Relaxed structures from a DFT study of these cases:
- solid Co(C8H5F3NO)3 (C8H5F3NO has SMILES [O-]C(=Cc1ccccn1)C(F)(F)F); molecular crystal, 4 formula units per primitive cell
- gaseous Co(C8H5F3NO)3 (C8H5F3NO has SMILES [O-]C(=Cc1ccccn1)C(F)(F)F); 4 formula units per primitive cell

They can include metastable forms, forms that only their symmetry keeps from distorting, and reference structures, such as a clean host or a free molecule. Many lattices were held, and may come from another functional.

The crystal (Co(C8H5F3NO)3), relaxed in rev-vdW-DF2 with the lattice free:
{"group": "P2_1/c", "cell": {"a": 8.652, "b": 13.66, "c": 20.885, "beta": 104.96}, "sites": [["C", "4e", 0.097, 0.1233, 0.2058], ["C", "4e", 0.1324, 0.7072, 0.4868], ["C", "4e", 0.1374, 0.6805, 0.7226], ["C", "4e", 0.1495, 0.706, 0.6077], ["C", "4e", 0.1497, 0.0596, 0.1634], ["C", "4e", 0.1502, 0.0028, 0.671], ["C", "4e", 0.2071, 0.1568, 0.2621], ["C", "4e", 0.2098, 0.6747, 0.7898], ["C", "4e", 0.2242, 0.7246, 0.5587], ["C", "4e", 0.2245, 0.7108, 0.6773], ["C", "4e", 0.2435, 0.1047, 0.4907], ["C", "4e", 0.2473, 0.0035, 0.488], ["C", "4e", 0.3017, 0.2332, 0.9521], ["C", "4e", 0.3077, 0.0622, 0.9123], ["C", "4e", 0.3081, 0.0306, 0.1802], ["C", "4e", 0.3153, 0.5435, 0.1848], ["C", "4e", 0.3159, 0.1621, 0.4503], ["C", "4e", 0.3249, 0.5406, 0.9445], ["C", "4e", 0.3297, 0.1717, 0.9049], ["C", "4e", 0.3737, 0.6949, 0.8116], ["C", "4e", 0.3964, 0.0187, 0.4066], ["C", "4e", 0.4155, 0.0647, 0.2388], ["C", "4e", 0.4233, 0.5282, 0.2443], ["C", "4e", 0.454, 0.7244, 0.7656], ["Co", "4e", 0.4942, 0.6914, 0.1446], ["F", "4e", 0.0084, 0.643, 0.4807], ["F", "4e", 0.033, 0.5669, 0.163], ["F", "4e", 0.0667, 0.7071, 0.9569], ["F", "4e", 0.1165, 0.0566, 0.6137], ["F", "4e", 0.1321, 0.0643, 0.7199], ["F", "4e", 0.2041, 0.0233, 0.8569], ["F", "4e", 0.2281, 0.6725, 0.4494], ["F", "4e", 0.2483, 0.039, 0.9647], ["F", "4e", 0.4491, 0.0131, 0.9203], ["H", "4e", 0.0124, 0.6592, 0.703], ["H", "4e", 0.026, 0.6804, 0.5935], ["H", "4e", 0.0275, 0.6467, 0.3042], ["H", "4e", 0.0673, 0.0322, 0.1183], ["H", "4e", 0.1412, 0.6525, 0.8245], ["H", "4e", 0.1727, 0.2081, 0.296], ["H", "4e", 0.1818, 0.1422, 0.523], ["H", "4e", 0.1927, 0.5408, 0.0197], ["H", "4e", 0.2589, 0.2024, 0.9925], ["H", "4e", 0.3333, 0.62, 0.9417], ["H", "4e", 0.3534, 0.5203, 0.649], ["H", "4e", 0.3902, 0.0193, 0.7805], ["H", "4e", 0.418, 0.2389, 0.719], ["H", "4e", 0.4397, 0.6894, 0.8636], ["H", "4e", 0.4606, 0.5128, 0.8729], ["N", "4e", 0.3632, 0.1306, 0.2781], ["N", "4e", 0.3814, 0.7379, 0.7007], ["N", "4e", 0.3942, 0.1173, 0.4094], ["O", "4e", 0.3328, 0.5946, 0.1344], ["O", "4e", 0.3661, 0.7408, 0.0632], ["O", "4e", 0.3763, 0.1941, 0.8518]]}

A free molecule (24 C, 1 Co, 9 F, 15 H, 3 N and 3 O atoms), relaxed in rev-vdW-DF2:
55
pbc="F F F"
H 2.557 3.546 -3.682
H -2.714 4.351 2.376
H -2.648 -4.16 3.281
H 1.93 4.27 -1.332
H -1.139 2.925 3.763
H -3.852 -2.78 1.526
H 2.374 1.124 -4.26
H -3.14 3.683 0.009
H -0.243 -3.665 3.732
H 1.93 -1.114 -3.666
H -2.807 2.253 -1.827
H 1.716 -2.442 3.349
H 1.003 2.569 0.216
H -0.003 1.012 2.667
H -2.557 -1.075 0.276
F 2.147 -3.432 -3.393
F 0.551 -4.023 -2.006
F 2.62 -3.863 -1.292
F -3.115 -1.149 -3.086
F -3.162 0.949 -3.735
F -1.366 -0.266 -4.077
F 3.768 -1.351 3.598
F 3.31 0.789 3.397
F 4.256 -0.294 1.738
O 1.078 -1.72 -0.494
O -1.056 -0.543 -1.318
O 1.57 0.181 1.288
C 2.171 2.829 -2.956
C -2.215 3.481 1.947
C -2.128 -3.38 2.723
C 1.816 3.238 -1.663
C -1.343 2.701 2.717
C -2.798 -2.623 1.756
C 2.056 1.494 -3.285
C -2.446 3.119 0.634
C -0.795 -3.115 2.969
C 1.622 -0.841 -2.66
C -2.148 1.593 -1.267
C 1.245 -1.798 2.61
C 1.293 2.294 -0.797
C -0.715 1.624 2.116
C -2.083 -1.662 1.061
C 1.56 0.553 -2.349
C -1.808 1.989 0.067
C -0.11 -2.104 2.254
C 1.447 -1.831 -1.732
C -1.804 0.388 -1.823
C 1.943 -0.715 2.155
N 1.105 1.002 -1.138
N -0.906 1.283 0.82
N -0.775 -1.414 1.278
C 1.696 -3.286 -2.114
C -2.366 -0.013 -3.185
C 3.323 -0.405 2.723
Co 0.153 -0.177 0.091

A free molecule (24 C, 1 Co, 9 F, 15 H, 3 N and 3 O atoms), relaxed in rev-vdW-DF2:
55
pbc="F F F"
H 3.604 -3.386 2.868
H -1.887 -4.416 -2.976
H -3.796 3.887 -2.37
H 2.935 -3.856 0.465
H -0.803 -2.452 -4.162
H -4.493 2.035 -0.785
H 2.945 -1.196 3.869
H -2.231 -4.264 -0.508
H -1.396 4.025 -3.047
H 1.968 0.942 3.7
H -2.056 -3.118 1.537
H 0.809 3.252 -2.982
H 1.517 -2.196 -0.709
H -0.027 -0.532 -2.798
H -2.745 0.507 0.084
F 1.64 3.258 3.828
F -0.153 3.692 2.637
F 1.839 4.104 1.811
F -3 -0.14 3.402
F -2.515 -2.267 3.663
F -1.014 -0.735 4.127
F 3.017 2.715 -3.531
F 3.123 0.521 -3.587
F 3.895 1.615 -1.847
O 0.705 1.825 0.737
O -1.029 0.058 1.451
O 1.447 0.4 -1.368
C 3.002 -2.674 2.3
C -1.557 -3.535 -2.422
C -3.067 3.175 -1.98
C 2.628 -2.945 0.978
C -0.955 -2.457 -3.083
C -3.459 2.155 -1.106
C 2.626 -1.472 2.863
C -1.74 -3.458 -1.056
C -1.739 3.259 -2.35
C 1.632 0.765 2.681
C -1.615 -2.238 1.072
C 0.564 2.414 -2.332
C 1.831 -2.025 0.319
C -0.53 -1.376 -2.33
C -2.489 1.292 -0.624
C 1.85 -0.537 2.135
C -1.32 -2.319 -0.328
C -0.785 2.34 -1.852
C 1.157 1.822 1.952
C -1.5 -1.094 1.817
C 1.528 1.475 -2.096
N 1.394 -0.883 0.891
N -0.672 -1.308 -0.986
N -1.187 1.382 -0.963
C 1.125 3.218 2.565
C -2.009 -1.067 3.256
C 2.891 1.594 -2.766
Co 0.097 0.221 -0.061
